Relaxed structures: SrZrAs2O8

In SrZrAs2O8, a fraction x of the As atoms was replaced by Sb. Every composition used one cell of 12 atoms with 2 of these sites, and the atoms and the lattice relaxed.

SrZrAs2O8 (C2/m), relaxed in LDA (GPAW):
{"group": "C2/m", "cell": {"a": 8.278, "b": 5.573, "c": 7.445, "beta": 92.53}, "sites": [["As", "4i", 0.1293, 0.5, 0.2684], ["O", "4i", 0.2048, 0.5, 0.0651], ["O", "4i", 0.2405, 0, 0.5494], ["O", "8j", 0.0134, 0.2473, 0.2915], ["Sr", "2a", 0, 0, 0], ["Zr", "2c", 0, 0, 0.5]]}

SrZrAs2O8 (C2/m), relaxed in r2SCAN+rVV10 (our DFT code):
{"group": "C2/m", "cell": {"a": 8.306, "b": 5.598, "c": 7.553, "beta": 92.84}, "sites": [["As", "4i", 0.1279, 0.5, 0.2702], ["O", "4i", 0.2024, 0.5, 0.0717], ["O", "4i", 0.2431, 0, 0.5508], ["O", "8j", 0.0131, 0.2503, 0.2921], ["Sr", "2a", 0, 0, 0], ["Zr", "2c", 0, 0, 0.5]]}

SrZrAs2O8 (C2/m), relaxed in TM (VASP):
{"group": "C2/m", "cell": {"a": 8.245, "b": 5.632, "c": 7.601, "beta": 93.5}, "sites": [["As", "4i", 0.1234, 0.5, 0.2708], ["O", "4i", 0.198, 0.5, 0.0705], ["O", "4i", 0.2478, 0, 0.5445], ["O", "8j", 0.0064, 0.248, 0.291], ["Sr", "2a", 0, 0, 0], ["Zr", "2c", 0, 0, 0.5]]}

SrZrAs2O8 (C2/m), relaxed in PBE0-1/3 (our DFT code):
{"group": "C2/m", "cell": {"a": 8.537, "b": 5.58, "c": 7.608, "beta": 91.27}, "sites": [["As", "4i", 0.1387, 0.5, 0.2724], ["O", "4i", 0.2124, 0.5, 0.0756], ["O", "4i", 0.232, 0, 0.5599], ["O", "8j", 0.027, 0.2521, 0.2969], ["Sr", "2a", 0, 0, 0], ["Zr", "2c", 0, 0, 0.5]]}

SrZrSbAsO8 (Cm), relaxed in LDA (GPAW):
{"group": "Cm", "cell": {"a": 8.2, "b": 5.764, "c": 7.427, "beta": 92.74}, "sites": [["As", "2a", 0.1211, 0.5, 0.2661], ["O", "2a", 0.195, 0.5, 0.0608], ["O", "2a", 0.2453, 0, 0.5229], ["O", "2a", 0.2565, 0.5, 0.4467], ["O", "2a", 0.2945, 0, 0.9585], ["O", "4b", 0.0087, 0.2512, 0.2928], ["O", "4b", 0.4983, 0.2709, 0.7117], ["Sb", "2a", 0.3748, 0, 0.7339], ["Sr", "2a", 0.4982, 0.5, 0.0063], ["Zr", "2a", 0.0007, 0, 0.4958]]}

SrZrSbAsO8 (Cm), relaxed in r2SCAN+rVV10 (our DFT code):
{"group": "Cm", "cell": {"a": 8.282, "b": 5.804, "c": 7.542, "beta": 92.77}, "sites": [["As", "2a", 0.1213, 0.5, 0.2684], ["O", "2a", 0.1949, 0.5, 0.0684], ["O", "2a", 0.2454, 0, 0.5215], ["O", "2a", 0.2548, 0.5, 0.4449], ["O", "2a", 0.2951, 0, 0.9559], ["O", "4b", 0.0099, 0.255, 0.2933], ["O", "4b", 0.4986, 0.27, 0.7106], ["Sb", "2a", 0.3739, 0, 0.7319], ["Sr", "2a", 0.4976, 0.5, 0.0069], ["Zr", "2a", 0.0001, 0, 0.4945]]}

SrZrSbAsO8 (Cm), relaxed in TM (VASP):
{"group": "Cm", "cell": {"a": 8.182, "b": 5.829, "c": 7.595, "beta": 93.48}, "sites": [["As", "2a", 0.1158, 0.5, 0.2687], ["O", "2a", 0.1911, 0.5, 0.0678], ["O", "2a", 0.2487, 0.5, 0.4521], ["O", "2a", 0.2506, 0, 0.5152], ["O", "2a", 0.3019, 0, 0.9575], ["O", "4b", 0.0025, 0.2517, 0.2917], ["O", "4b", 0.0056, 0.2283, 0.7115], ["Sb", "2a", 0.378, 0, 0.7313], ["Sr", "2a", 0.4982, 0.5, 0.0064], ["Zr", "2a", 0.4995, 0.5, 0.4947]]}

SrZrSbAsO8 (Cm), relaxed in PBE0-1/3 (our DFT code):
{"group": "Cm", "cell": {"a": 8.618, "b": 5.777, "c": 7.594, "beta": 90.88}, "sites": [["As", "2a", 0.136, 0.5, 0.272], ["O", "2a", 0.2073, 0.5, 0.0731], ["O", "2a", 0.2325, 0, 0.5316], ["O", "2a", 0.2694, 0.5, 0.4347], ["O", "2a", 0.2781, 0, 0.9468], ["O", "4b", 0.0263, 0.2587, 0.2997], ["O", "4b", 0.4825, 0.2672, 0.7062], ["Sb", "2a", 0.3614, 0, 0.7279], ["Sr", "2a", 0.4966, 0.5, 0.007], ["Zr", "2a", 0.0008, 0, 0.4951]]}

SrZrSb2O8 (Cmmm), relaxed in PBEsol (our DFT code):
{"group": "Cmmm", "cell": {"a": 6.824, "b": 7.203, "c": 6.504}, "sites": [["O", "4i", 0, 0.3295, 0], ["O", "4j", 0, 0.31, 0.5], ["O", "8o", 0.2158, 0, 0.2821], ["Sb", "4l", 0, 0.5, 0.2528], ["Sr", "2a", 0, 0, 0], ["Zr", "2d", 0, 0, 0.5]]}

SrZrSb2O8 (Cmmm), relaxed in r2SCAN (our DFT code):
{"group": "Cmmm", "cell": {"a": 6.825, "b": 7.212, "c": 6.501}, "sites": [["O", "4i", 0, 0.3309, 0], ["O", "4j", 0, 0.3114, 0.5], ["O", "8o", 0.2175, 0, 0.282], ["Sb", "4l", 0, 0.5, 0.2527], ["Sr", "2a", 0, 0, 0], ["Zr", "2d", 0, 0, 0.5]]}

SrZrSb2O8 (Cmmm), relaxed in r2SCAN+rVV10 (our DFT code):
{"group": "Cmmm", "cell": {"a": 6.813, "b": 7.18, "c": 6.49}, "sites": [["O", "4i", 0, 0.3304, 0], ["O", "4j", 0, 0.311, 0.5], ["O", "8o", 0.2175, 0, 0.2818], ["Sb", "4l", 0, 0.5, 0.2526], ["Sr", "2a", 0, 0, 0], ["Zr", "2d", 0, 0, 0.5]]}

SrZrSb2O8 (Cmmm), relaxed in TM (VASP):
{"group": "Cmmm", "cell": {"a": 6.854, "b": 7.216, "c": 6.518}, "sites": [["O", "4i", 0, 0.3302, 0], ["O", "4j", 0, 0.3109, 0.5], ["O", "8o", 0.217, 0, 0.2823], ["Sb", "4l", 0, 0.5, 0.2529], ["Sr", "2a", 0, 0, 0], ["Zr", "2d", 0, 0, 0.5]]}
